Relaxed structures from a DFT study of P on Si's site at the C core of the basal 90° Shockley partial in SiC (P63mc)

They can include metastable forms and reference structures, such as a clean host or a free molecule. Learned potentials proposed many of the starting structures, and made any amorphous part.

The defect in the dipole's cell (C448PSi447, net moment 0.7 μB), relaxed in r2SCAN:
896
Lattice="19.5527 -20.1928 -1.5565 17.7566 20.1928 1.5522 0 0 12.3107" pbc="T T T"
C 8.891 -5.5 -0.064
C 10.671 -3.043 -0.062
C 17.58 -17.965 -0.014
Si 19.371 -17.342 -0.008
C 19.457 -15.449 -0.01
Si 15.942 -14.797 -0.011
Si 21.245 -14.824 -0.012
C 15.973 -12.904 -0.011
C 21.287 -12.921 -0.013
Si 14.209 -12.277 -0.011
Si 19.516 -12.289 -0.012
Si 24.855 -12.309 -0.02
C 14.205 -10.401 -0.012
C 19.521 -10.395 -0.011
C 24.866 -10.397 -0.014
Si 12.431 -9.794 -0.013
Si 17.744 -9.767 -0.011
Si 23.085 -9.755 -0.012
Si 28.432 -9.76 -0.016
C 12.411 -7.916 -0.018
C 17.719 -7.872 -0.01
C 23.075 -7.844 -0.01
C 28.441 -7.831 -0.009
Si 8.882 -7.356 -0.034
Si 14.171 -7.285 -0.013
Si 19.49 -7.242 -0.009
Si 24.858 -7.198 -0.009
Si 30.234 -7.205 -0.017
C 14.125 -5.399 -0.012
C 19.434 -5.351 -0.008
C 24.828 -5.285 -0.003
C 30.261 -5.288 -0.021
Si 10.644 -4.903 -0.027
Si 5.407 -4.812 -0.02
Si 15.875 -4.749 -0.008
Si 21.201 -4.706 -0.009
Si 32.081 -4.689 -0.012
Si 26.619 -4.618 0.031
C 5.494 -2.926 -0.017
C 15.761 -2.858 -0.008
C 21.084 -2.811 -0.011
C 32.164 -2.784 -0.016
Si 3.79 -2.236 0.012
Si 13.989 -2.24 0.017
Si 19.266 -2.197 -0.006
Si 24.642 -2.115 0.012
Si 30.375 -2.107 -0.029
C 13.785 -0.364 0.026
C 19.053 -0.312 -0.003
C 36.013 -0.305 -0.006
C 26.563 -2.684 0.091
C 4.056 -0.346 0.071
Si 5.931 0.248 0.124
Si 12 0.226 0.081
Si 27.169 0.537 0.371
Si 9.406 0.209 1.205
C 8.088 -3.027 1.359
Si 25.077 0.534 1.404
C 8.964 2.092 1.409
C 20.232 -17.98 1.533
C 22.122 -15.466 1.529
C 16.808 -15.432 1.527
Si 18.587 -14.81 1.527
Si 23.921 -14.85 1.522
C 13.327 -12.882 1.528
C 18.626 -12.912 1.527
C 23.957 -12.938 1.521
Si 16.86 -12.283 1.527
Si 22.182 -12.295 1.525
C 11.549 -10.41 1.527
C 16.86 -10.397 1.527
C 22.192 -10.393 1.527
C 27.54 -10.408 1.522
Si 9.773 -9.809 1.524
Si 15.086 -9.777 1.527
Si 20.41 -9.762 1.528
Si 25.76 -9.754 1.525
C 9.764 -7.941 1.511
C 15.061 -7.89 1.525
C 20.39 -7.861 1.529
C 25.761 -7.831 1.529
Si 11.528 -7.326 1.525
Si 16.825 -7.257 1.528
Si 22.167 -7.226 1.529
Si 27.548 -7.187 1.534
C 6.259 -5.455 1.515
C 11.506 -5.456 1.525
C 16.769 -5.37 1.53
C 22.117 -5.33 1.531
C 27.556 -5.267 1.547
Si 8.029 -4.879 1.459
Si 13.243 -4.787 1.532
Si 18.526 -4.726 1.531
Si 23.892 -4.675 1.533
Si 29.384 -4.656 1.533
C 2.891 -2.872 1.542
C 13.167 -2.895 1.541
C 18.407 -2.833 1.531
C 23.774 -2.781 1.535
C 29.454 -2.759 1.533
Si 6.376 -2.356 1.525
Si 11.407 -2.299 1.535
Si 16.607 -2.215 1.54
Si 21.938 -2.174 1.532
Si 33.118 -2.173 1.527
C 21.69 -0.292 1.53
C 33.362 -0.282 1.501
Si 19.892 0.329 1.54
Si 35.163 0.337 1.524
Si 29.927 0.395 1.524
C 14.376 2.178 1.548
C 19.721 2.221 1.541
Si 5.179 2.799 1.543
Si 10.746 2.756 1.513
Si 16.151 2.824 1.544
Si 21.467 2.865 1.54
Si 31.859 2.893 1.543
C 5.25 4.698 1.536
C 10.688 4.657 1.527
C 16.066 4.713 1.542
C 21.395 4.75 1.545
C 31.922 4.78 1.543
Si 7.056 5.309 1.509
Si 12.468 5.316 1.538
Si 17.837 5.356 1.542
Si 28.427 5.457 1.548
C 7.081 7.23 1.526
C 12.445 7.226 1.54
C 17.798 7.251 1.543
C 23.118 7.283 1.547
C 28.427 7.323 1.543
Si 10.655 7.855 1.537
Si 16.013 7.87 1.542
Si 21.341 7.887 1.544
Si 26.651 7.914 1.548
C 10.658 9.773 1.541
C 16.007 9.764 1.543
C 21.329 9.765 1.542
C 26.644 9.777 1.539
Si 14.229 10.403 1.543
Si 19.557 10.396 1.543
Si 24.867 10.382 1.54
C 14.251 12.309 1.546
C 19.572 12.287 1.544
C 24.867 12.252 1.535
Si 16.04 12.93 1.546
Si 21.346 12.898 1.542
C 16.097 14.823 1.549
C 21.391 14.78 1.543
Si 17.892 15.45 1.55
Si 27.661 -2.092 1.607
C 11.156 -0.424 1.591
C 1.346 -0.318 1.551
C 16.389 -0.331 1.556
Si 3.152 0.305 1.569
Si 14.573 0.29 1.586
C 3.354 2.194 1.551
C 30.083 2.289 1.558
C 24.909 2.387 1.551
Si 26.662 2.991 1.602
C 26.665 4.847 1.574
Si 23.146 5.403 1.551
C 18.007 17.345 1.556
Si 16.257 17.995 1.552
C 28.155 -0.239 1.737
C 6.749 -0.523 1.76
C 8.28 -0.527 2.474
Si 8.81 -2.352 2.909
Si 8.881 -7.342 3.046
C 8.879 -5.48 3.021
C 10.576 -2.938 3.049
Si 24.682 -2.119 3.044
C 24.407 -0.237 3.001
C 30.82 -0.249 3.015
Si 22.552 0.36 3.049
Si 7.937 2.722 2.971
C 7.956 4.642 3.025
C 17.575 -17.965 3.066
Si 19.367 -17.342 3.069
C 19.454 -15.448 3.067
Si 15.952 -14.783 3.067
Si 21.243 -14.823 3.066
C 15.979 -12.897 3.067
C 21.286 -12.92 3.064
Si 14.211 -12.278 3.068
Si 19.514 -12.289 3.066
Si 24.857 -12.311 3.058
C 14.207 -10.402 3.066
C 19.521 -10.395 3.067
C 24.867 -10.398 3.064
Si 12.433 -9.795 3.064
Si 17.743 -9.767 3.067
Si 23.085 -9.756 3.066
Si 28.432 -9.759 3.064
C 12.416 -7.923 3.059
C 17.718 -7.873 3.067
C 23.075 -7.844 3.068
C 28.441 -7.83 3.074
Si 14.173 -7.285 3.063
Si 19.489 -7.242 3.068
Si 24.858 -7.199 3.068
Si 30.234 -7.205 3.075
C 14.131 -5.405 3.064
C 19.432 -5.352 3.07
C 24.83 -5.288 3.069
C 30.263 -5.289 3.084
Si 5.409 -4.818 3.066
Si 10.616 -4.833 3.051
Si 15.875 -4.746 3.07
Si 21.199 -4.708 3.07
Si 32.088 -4.697 3.074
Si 26.621 -4.62 3.075
C 5.504 -2.941 3.072
C 15.769 -2.853 3.076
C 21.077 -2.816 3.07
C 32.183 -2.803 3.079
C 26.571 -2.688 3.078
Si 3.788 -2.247 3.08
Si 13.984 -2.244 3.09
Si 19.261 -2.199 3.073
Si 30.413 -2.111 3.07
C 3.975 -0.351 3.11
C 13.698 -0.365 3.139
C 19.043 -0.315 3.072
C 36.002 -0.303 3.075
Si 5.764 0.244 3.146
Si 0.505 0.323 3.094
Si 17.246 0.312 3.085
Si 32.564 0.361 3.052
C 6.067 2.131 3.067
C 11.657 2.118 3.083
C 17.065 2.205 3.081
C 22.352 2.247 3.081
C 32.711 2.255 3.076
C 27.526 2.377 3.148
Si 2.486 2.83 3.093
Si 13.449 2.785 3.088
Si 18.822 2.844 3.078
Si 24.069 2.929 3.101
Si 34.487 2.871 3.077
Si 29.277 2.998 3.093
C 13.376 4.682 3.079
C 18.739 4.731 3.08
C 24.03 4.802 3.101
C 29.301 4.851 3.083
Si 9.758 5.278 3.063
Si 15.156 5.337 3.082
Si 20.499 5.374 3.082
Si 25.783 5.444 3.107
Si 31.072 5.435 3.082
C 9.761 7.207 3.074
C 15.122 7.239 3.081
C 20.463 7.263 3.082
C 25.77 7.312 3.091
Si 7.98 7.864 3.068
Si 13.333 7.861 3.081
Si 18.683 7.878 3.081
Si 23.994 7.903 3.086
Si 29.312 7.917 3.083
C 13.332 9.767 3.082
C 18.672 9.765 3.082
C 23.984 9.771 3.08
Si 11.552 10.42 3.081
Si 16.898 10.399 3.082
Si 22.211 10.39 3.081
C 11.568 12.343 3.085
C 16.919 12.297 3.084
C 22.218 12.271 3.08
Si 18.699 12.918 3.084
Si 23.99 12.867 3.074
Si 13.366 12.952 3.084
C 18.755 14.807 3.087
C 13.412 14.851 3.085
Si 20.539 15.428 3.085
Si 15.222 15.467 3.087
C 15.33 17.365 3.089
Si 18.912 17.98 3.095
Si 11.823 0.223 3.19
Si 27.876 0.564 3.443
Si 8.337 0.22 4.297
C 8.063 -3.006 4.498
Si 29.97 0.539 4.472
C 8.793 2.083 4.502
C 20.231 -17.978 4.607
Si 22.038 -17.358 4.611
C 22.121 -15.463 4.603
C 16.806 -15.434 4.606
Si 18.587 -14.81 4.607
Si 23.92 -14.85 4.597
C 13.324 -12.888 4.607
C 18.626 -12.912 4.606
C 23.957 -12.938 4.597
Si 16.86 -12.282 4.607
Si 22.181 -12.295 4.602
C 11.55 -10.409 4.603
C 16.86 -10.396 4.607
C 22.192 -10.394 4.604
C 27.539 -10.409 4.599
Si 9.773 -9.81 4.599
Si 15.086 -9.775 4.605
Si 20.41 -9.761 4.605
Si 25.761 -9.753 4.603
C 9.765 -7.944 4.584
C 15.06 -7.89 4.604
C 20.391 -7.859 4.607
C 25.76 -7.829 4.607
Si 11.527 -7.323 4.59
Si 16.824 -7.257 4.606
Si 22.169 -7.223 4.607
Si 27.544 -7.178 4.613
C 6.259 -5.462 4.598
C 11.506 -5.456 4.583
C 16.769 -5.371 4.609
C 22.123 -5.325 4.608
C 27.534 -5.243 4.625
Si 8.02 -4.868 4.557
Si 13.248 -4.798 4.604
Si 18.526 -4.726 4.61
Si 23.902 -4.668 4.607
Si 29.339 -4.604 4.609
C 2.897 -2.866 4.622
C 13.182 -2.918 4.614
C 18.409 -2.834 4.613
C 23.807 -2.766 4.599
C 29.337 -2.631 4.605
Si 11.419 -2.362 4.629
Si 6.379 -2.296 4.609
Si 16.613 -2.215 4.617
Si 21.948 -2.172 4.602
Si 33.129 -2.174 4.609
C 1.362 -0.318 4.641
C 16.403 -0.331 4.623
C 21.69 -0.293 4.58
C 33.362 -0.283 4.607
Si 14.597 0.29 4.639
Si 19.89 0.328 4.601
Si 35.161 0.338 4.618
Si 25.117 0.387 4.6
C 3.368 2.188 4.635
C 14.393 2.181 4.622
C 19.716 2.22 4.616
C 24.956 2.286 4.632
C 30.141 2.391 4.621
Si 10.677 2.689 4.596
Si 5.199 2.784 4.629
Si 16.158 2.826 4.62
Si 21.46 2.865 4.617
Si 31.893 2.936 4.618
C 10.655 4.62 4.609
C 5.258 4.688 4.615
C 16.071 4.715 4.619
C 21.392 4.751 4.621
C 26.662 4.834 4.649
C 31.942 4.809 4.619
Si 7.064 5.296 4.586
Si 12.451 5.298 4.616
Si 17.839 5.357 4.619
Si 23.14 5.416 4.627
Si 28.427 5.446 4.631
C 7.084 7.223 4.604
C 12.437 7.216 4.617
C 17.799 7.252 4.62
C 23.114 7.291 4.624
C 28.427 7.316 4.623
Si 10.654 7.855 4.614
Si 16.014 7.871 4.62
Si 21.339 7.89 4.622
Si 26.652 7.913 4.627
C 10.658 9.773 4.618
C 16.007 9.766 4.621
C 21.327 9.767 4.62
C 26.644 9.775 4.616
Si 14.229 10.405 4.62
Si 19.556 10.397 4.621
Si 24.868 10.383 4.617
C 14.251 12.312 4.623
C 19.572 12.286 4.622
C 24.867 12.255 4.612
Si 16.04 12.931 4.623
Si 21.346 12.898 4.62
C 16.097 14.824 4.625
C 21.391 14.779 4.622
Si 17.892 15.451 4.627
C 18.006 17.349 4.633
Si 16.254 17.995 4.63
Si 27.38 -2.064 4.673
C 6.595 -0.402 4.688
Si 3.179 0.3 4.666
Si 26.668 2.972 4.675
C 11.024 -0.536 4.835
C 26.892 -0.232 4.798
C 9.484 -0.552 5.514
Si 8.976 -2.38 5.973
C 17.58 -17.965 6.141
Si 19.371 -17.342 6.147
C 19.457 -15.449 6.145
Si 15.942 -14.796 6.145
Si 21.245 -14.824 6.144
C 15.972 -12.904 6.144
C 21.287 -12.92 6.142
Si 14.209 -12.276 6.144
Si 19.516 -12.289 6.144
Si 24.855 -12.309 6.135
C 14.205 -10.4 6.143
C 19.521 -10.395 6.144
C 24.866 -10.397 6.141
Si 12.43 -9.791 6.142
Si 17.744 -9.766 6.144
Si 23.084 -9.755 6.143
Si 28.432 -9.76 6.139
C 12.41 -7.914 6.137
C 17.719 -7.872 6.145
C 23.075 -7.844 6.146
C 28.441 -7.831 6.146
Si 8.882 -7.355 6.12
Si 14.171 -7.284 6.143
Si 19.49 -7.241 6.146
Si 24.857 -7.198 6.147
Si 30.234 -7.205 6.138
C 8.89 -5.503 6.094
C 14.129 -5.405 6.147
C 19.434 -5.35 6.148
C 30.261 -5.288 6.134
Si 10.642 -4.888 6.137
Si 5.409 -4.812 6.135
Si 15.875 -4.748 6.149
Si 21.201 -4.706 6.147
Si 32.081 -4.689 6.144
C 5.499 -2.926 6.14
C 21.083 -2.811 6.145
C 32.164 -2.784 6.139
Si 30.375 -2.107 6.127
C 24.231 -0.26 6.103
C 36.013 -0.305 6.15
C 30.642 -0.216 6.079
Si 22.487 0.351 6.129
Si 32.498 0.371 6.125
C 11.684 2.121 6.141
Si 7.947 2.725 6.09
C 7.958 4.646 6.125
Si 9.759 5.285 6.143
Si 7.98 7.864 6.146
C 24.828 -5.285 6.152
Si 26.618 -4.617 6.186
C 10.654 -3.055 6.159
C 15.773 -2.857 6.157
C 26.563 -2.684 6.246
Si 3.794 -2.236 6.168
Si 13.993 -2.25 6.155
Si 19.264 -2.197 6.151
Si 24.641 -2.115 6.167
C 13.784 -0.365 6.181
C 4.057 -0.346 6.227
C 19.053 -0.313 6.153
Si 11.992 0.234 6.221
Si 0.5 0.324 6.167
Si 17.242 0.311 6.165
C 6.099 2.141 6.183
C 17.063 2.203 6.162
C 22.343 2.247 6.151
C 32.699 2.256 6.155
C 27.514 2.354 6.227
Si 13.461 2.799 6.151
Si 18.822 2.841 6.158
Si 24.064 2.934 6.154
Si 29.269 2.946 6.176
Si 34.482 2.866 6.158
C 13.381 4.689 6.155
C 18.739 4.729 6.159
C 24.027 4.803 6.159
C 29.294 4.82 6.169
Si 15.159 5.34 6.156
Si 20.5 5.373 6.16
Si 25.782 5.442 6.181
Si 31.065 5.424 6.16
C 9.761 7.211 6.152
C 15.124 7.24 6.158
C 20.463 7.262 6.161
C 25.769 7.31 6.167
Si 13.335 7.861 6.155
Si 18.683 7.878 6.16
Si 23.994 7.902 6.163
Si 29.312 7.919 6.16
C 13.334 9.765 6.158
C 18.672 9.765 6.16
C 23.984 9.77 6.157
Si 11.555 10.415 6.158
Si 16.898 10.399 6.16
Si 22.211 10.389 6.159
C 11.574 12.332 6.162
C 16.919 12.298 6.162
C 22.218 12.27 6.158
Si 13.369 12.949 6.164
Si 18.699 12.919 6.162
Si 23.99 12.865 6.153
C 13.418 14.848 6.167
C 18.755 14.809 6.164
Si 20.54 15.43 6.164
Si 15.225 15.466 6.166
C 15.336 17.363 6.169
Si 18.916 17.981 6.175
Si 5.931 0.248 6.277
Si 27.169 0.537 6.526
Si 9.402 0.214 7.354
C 8.09 -3.026 7.529
Si 8.031 -4.877 7.613
Si 25.077 0.534 7.559
C 8.964 2.097 7.568
C 20.232 -17.98 7.688
C 22.122 -15.466 7.684
C 16.808 -15.432 7.682
Si 18.587 -14.81 7.682
Si 23.921 -14.85 7.677
C 13.327 -12.882 7.683
C 18.626 -12.912 7.682
C 23.957 -12.938 7.676
Si 16.86 -12.283 7.682
Si 22.182 -12.295 7.681
C 11.549 -10.41 7.681
C 16.86 -10.397 7.682
C 22.192 -10.393 7.682
C 27.54 -10.408 7.678
Si 9.773 -9.809 7.679
Si 15.086 -9.777 7.683
Si 20.41 -9.762 7.683
Si 25.76 -9.754 7.68
C 9.765 -7.942 7.667
C 15.061 -7.891 7.682
C 20.39 -7.861 7.685
C 25.761 -7.831 7.685
Si 11.528 -7.327 7.681
Si 16.825 -7.257 7.685
Si 22.167 -7.226 7.685
Si 27.548 -7.187 7.69
C 6.26 -5.455 7.672
C 11.508 -5.458 7.687
C 16.769 -5.37 7.688
C 22.117 -5.33 7.686
C 27.556 -5.267 7.702
Si 13.244 -4.787 7.682
Si 18.526 -4.726 7.688
Si 23.892 -4.675 7.689
Si 29.384 -4.656 7.688
C 2.892 -2.872 7.697
C 13.169 -2.895 7.697
C 18.407 -2.833 7.692
C 23.774 -2.781 7.691
C 29.454 -2.759 7.688
Si 6.378 -2.356 7.686
Si 11.409 -2.298 7.681
Si 16.607 -2.215 7.698
Si 21.938 -2.174 7.688
Si 33.118 -2.173 7.682
C 11.155 -0.423 7.745
C 1.347 -0.318 7.707
C 16.39 -0.331 7.714
C 21.69 -0.292 7.685
C 33.362 -0.282 7.656
Si 3.152 0.305 7.724
Si 14.576 0.291 7.732
Si 19.892 0.329 7.695
Si 35.163 0.337 7.679
Si 29.927 0.395 7.679
C 3.354 2.194 7.706
C 14.377 2.18 7.704
C 19.721 2.221 7.696
C 30.083 2.289 7.713
C 24.909 2.387 7.707
Si 5.179 2.798 7.698
Si 10.745 2.76 7.669
Si 16.152 2.825 7.7
Si 21.467 2.865 7.695
Si 31.859 2.893 7.699
C 5.25 4.698 7.691
C 10.688 4.659 7.686
C 16.066 4.713 7.697
C 21.395 4.75 7.7
C 26.665 4.847 7.729
C 31.922 4.78 7.698
Si 7.056 5.309 7.664
Si 12.468 5.318 7.693
Si 17.837 5.356 7.697
Si 23.146 5.404 7.706
Si 28.427 5.457 7.703
C 7.081 7.231 7.681
C 12.445 7.227 7.695
C 17.798 7.251 7.698
C 23.118 7.283 7.703
C 28.427 7.323 7.698
Si 10.655 7.855 7.692
Si 16.013 7.871 7.698
Si 21.341 7.887 7.7
Si 26.652 7.914 7.703
C 10.658 9.773 7.697
C 16.007 9.765 7.699
C 21.329 9.765 7.698
C 26.644 9.777 7.694
Si 14.229 10.403 7.699
Si 19.557 10.396 7.699
Si 24.867 10.382 7.695
C 14.252 12.309 7.702
C 19.573 12.287 7.7
C 24.866 12.251 7.691
Si 16.04 12.93 7.702
Si 21.347 12.899 7.697
C 16.097 14.823 7.704
C 21.392 14.781 7.699
Si 17.892 15.45 7.705
C 18.007 17.345 7.711
Si 16.258 17.995 7.707
Si 27.661 -2.092 7.763
Si 26.662 2.991 7.757
C 6.748 -0.522 7.917
C 28.155 -0.239 7.892
C 8.28 -0.52 8.63
Si 8.801 -2.34 9.074
Si 7.936 2.724 9.126
C 17.575 -17.965 9.221
Si 19.367 -17.342 9.224
C 19.454 -15.448 9.222
Si 15.952 -14.784 9.222
Si 21.243 -14.823 9.222
C 15.979 -12.897 9.222
C 21.286 -12.92 9.22
Si 14.211 -12.279 9.224
Si 19.514 -12.289 9.222
Si 24.857 -12.311 9.213
C 14.207 -10.404 9.222
C 19.521 -10.395 9.222
C 24.867 -10.398 9.219
Si 12.433 -9.799 9.219
Si 17.743 -9.768 9.222
Si 23.085 -9.756 9.221
Si 28.432 -9.759 9.219
C 12.417 -7.927 9.214
C 17.718 -7.874 9.223
C 23.075 -7.844 9.223
C 28.441 -7.83 9.229
Si 8.882 -7.343 9.201
Si 14.173 -7.286 9.22
Si 19.489 -7.243 9.224
Si 24.858 -7.199 9.224
Si 30.234 -7.205 9.23
C 8.882 -5.476 9.177
C 14.129 -5.4 9.223
C 19.433 -5.352 9.226
C 24.831 -5.289 9.224
C 30.263 -5.289 9.239
Si 5.408 -4.818 9.22
Si 10.621 -4.849 9.211
Si 15.875 -4.747 9.228
Si 21.199 -4.708 9.225
Si 32.088 -4.697 9.23
Si 26.621 -4.62 9.231
C 5.498 -2.941 9.228
C 15.757 -2.854 9.242
C 21.078 -2.816 9.226
C 32.183 -2.803 9.234
C 26.571 -2.688 9.234
Si 3.784 -2.246 9.236
Si 13.979 -2.233 9.227
Si 19.263 -2.198 9.23
Si 24.682 -2.119 9.2
Si 30.413 -2.111 9.225
C 19.044 -0.315 9.228
C 36.002 -0.303 9.231
C 24.408 -0.236 9.156
C 30.82 -0.249 9.17
Si 0.505 0.323 9.249
Si 17.247 0.314 9.24
Si 22.553 0.36 9.204
Si 32.564 0.361 9.207
C 6.067 2.132 9.223
C 11.657 2.112 9.245
C 17.067 2.206 9.236
C 22.352 2.247 9.236
C 32.711 2.255 9.232
Si 2.486 2.83 9.248
Si 13.452 2.785 9.245
Si 18.823 2.845 9.233
Si 34.487 2.87 9.232
Si 29.277 2.998 9.248
C 7.955 4.643 9.181
C 13.375 4.681 9.235
C 18.74 4.731 9.236
C 29.301 4.851 9.238
Si 9.757 5.28 9.219
Si 15.156 5.337 9.236
Si 20.5 5.374 9.237
Si 31.072 5.435 9.237
C 9.761 7.208 9.23
C 15.122 7.239 9.237
C 20.463 7.263 9.238
C 25.77 7.312 9.246
Si 7.979 7.864 9.224
Si 13.333 7.862 9.236
Si 18.683 7.879 9.237
Si 23.994 7.903 9.241
Si 29.312 7.917 9.237
C 13.332 9.767 9.238
C 18.672 9.765 9.237
C 23.984 9.771 9.235
Si 11.552 10.42 9.236
Si 16.898 10.399 9.238
Si 22.211 10.39 9.236
C 11.568 12.343 9.24
C 16.919 12.297 9.24
C 22.218 12.271 9.236
Si 18.699 12.918 9.239
Si 23.99 12.868 9.229
Si 13.366 12.952 9.239
C 18.755 14.807 9.242
C 13.412 14.851 9.241
Si 20.539 15.428 9.24
Si 15.222 15.467 9.243
C 15.33 17.365 9.244
Si 18.912 17.981 9.25
C 10.602 -2.92 9.268
C 3.975 -0.351 9.267
C 13.704 -0.363 9.292
Si 5.764 0.245 9.302
Si 11.844 0.223 9.319
C 27.526 2.377 9.304
Si 24.069 2.929 9.256
C 24.03 4.802 9.256
Si 25.783 5.444 9.262
Si 27.876 0.564 9.599
Si 8.337 0.222 10.447
Si 29.97 0.539 10.628
C 9.765 -7.946 10.74
Si 11.528 -7.337 10.745
C 11.507 -5.467 10.738
Si 8.016 -4.87 10.711
C 8.055 -3.008 10.651
C 21.691 -0.293 10.735
C 8.793 2.081 10.658
Si 7.063 5.296 10.742
C 20.231 -17.978 10.763
Si 22.037 -17.357 10.766
C 22.121 -15.463 10.759
C 16.806 -15.435 10.761
Si 18.587 -14.81 10.762
Si 23.92 -14.85 10.752
C 13.324 -12.889 10.762
C 18.626 -12.912 10.761
C 23.957 -12.938 10.752
Si 16.86 -12.283 10.762
Si 22.181 -12.295 10.758
C 11.55 -10.41 10.759
C 16.86 -10.397 10.762
C 22.192 -10.394 10.76
C 27.539 -10.409 10.755
Si 9.773 -9.812 10.754
Si 15.086 -9.776 10.76
Si 20.41 -9.762 10.761
Si 25.761 -9.753 10.758
C 15.061 -7.889 10.759
C 20.392 -7.86 10.762
C 25.76 -7.829 10.763
Si 16.825 -7.258 10.762
Si 22.17 -7.223 10.762
Si 27.544 -7.178 10.768
C 6.258 -5.463 10.753
C 16.77 -5.371 10.764
C 22.124 -5.325 10.764
C 27.534 -5.243 10.781
Si 13.24 -4.812 10.758
Si 18.527 -4.726 10.765
Si 23.903 -4.668 10.762
Si 29.339 -4.604 10.764
C 2.894 -2.866 10.777
C 13.12 -2.893 10.768
C 18.408 -2.834 10.768
C 23.808 -2.766 10.754
C 29.337 -2.631 10.761
P 11.411 -2.368 10.789
Si 6.37 -2.296 10.764
Si 16.613 -2.213 10.772
Si 21.95 -2.172 10.758
Si 33.129 -2.174 10.764
Si 27.38 -2.064 10.829
C 6.599 -0.403 10.846
C 1.361 -0.318 10.797
C 16.404 -0.33 10.778
C 33.362 -0.283 10.762
Si 3.178 0.3 10.822
Si 14.602 0.293 10.794
Si 19.891 0.329 10.757
Si 35.16 0.338 10.773
Si 25.117 0.387 10.755
C 3.367 2.189 10.79
C 14.395 2.181 10.777
C 19.717 2.221 10.771
C 24.956 2.286 10.788
C 30.141 2.391 10.777
Si 10.674 2.689 10.75
Si 5.198 2.785 10.785
Si 16.161 2.827 10.775
Si 21.461 2.865 10.772
Si 31.893 2.936 10.773
Si 26.668 2.972 10.831
C 10.655 4.619 10.764
C 5.257 4.688 10.77
C 16.07 4.715 10.774
C 21.392 4.751 10.776
C 26.662 4.834 10.804
C 31.942 4.809 10.774
Si 12.451 5.297 10.771
Si 17.84 5.358 10.775
Si 23.14 5.416 10.782
Si 28.427 5.446 10.787
C 7.083 7.223 10.759
C 12.437 7.215 10.772
C 17.799 7.252 10.776
C 23.114 7.291 10.78
C 28.427 7.316 10.779
Si 10.653 7.856 10.769
Si 16.014 7.871 10.775
Si 21.339 7.89 10.777
Si 26.652 7.912 10.782
C 10.658 9.773 10.774
C 16.007 9.765 10.776
C 21.327 9.767 10.775
C 26.644 9.775 10.771
Si 14.229 10.405 10.776
Si 19.556 10.396 10.776
Si 24.868 10.384 10.772
C 14.251 12.311 10.778
C 19.571 12.286 10.777
C 24.868 12.256 10.767
Si 16.04 12.931 10.779
Si 21.345 12.898 10.775
C 16.096 14.824 10.781
C 21.39 14.778 10.777
Si 17.892 15.451 10.782
C 18.006 17.349 10.788
Si 16.254 17.995 10.785
C 11.036 -0.591 10.992
C 26.892 -0.232 10.954
C 9.495 -0.569 11.654
Si 8.957 -2.38 12.119
C 30.642 -0.216 12.235
Si 7.945 2.724 12.246
C 24.231 -0.261 12.259
Si 0.499 0.324 12.323
Si 17.242 0.313 12.321
Si 22.488 0.351 12.284
Si 32.498 0.371 12.28
C 6.098 2.141 12.339
C 11.68 2.107 12.286
C 17.064 2.204 12.317
C 22.343 2.247 12.307
C 32.699 2.256 12.311
Si 13.462 2.795 12.305
Si 18.823 2.842 12.314
Si 24.064 2.934 12.31
Si 29.269 2.946 12.331
Si 34.482 2.866 12.313
C 7.958 4.645 12.28
C 13.379 4.685 12.31
C 18.739 4.729 12.314
C 24.027 4.803 12.314
C 29.294 4.82 12.324
Si 9.758 5.284 12.299
Si 15.158 5.338 12.311
Si 20.5 5.373 12.316
Si 25.782 5.442 12.336
Si 31.065 5.423 12.315
C 9.761 7.21 12.306
C 15.124 7.239 12.313
C 20.463 7.262 12.316
C 25.769 7.31 12.323
Si 7.979 7.864 12.301
Si 13.334 7.86 12.311
Si 18.683 7.878 12.315
Si 23.994 7.902 12.318
Si 29.312 7.918 12.315
C 13.333 9.765 12.313
C 18.672 9.765 12.315
C 23.984 9.771 12.312
Si 11.555 10.415 12.313
Si 16.898 10.399 12.315
Si 22.21 10.389 12.314
C 11.574 12.332 12.318
C 16.919 12.297 12.317
C 22.217 12.27 12.313
Si 13.369 12.949 12.319
Si 18.699 12.919 12.317
Si 23.989 12.864 12.308
C 13.418 14.847 12.323
C 18.755 14.808 12.319
Si 20.539 15.43 12.319
Si 15.225 15.466 12.321
C 15.336 17.363 12.325
Si 18.914 17.981 12.331
C 27.514 2.354 12.382
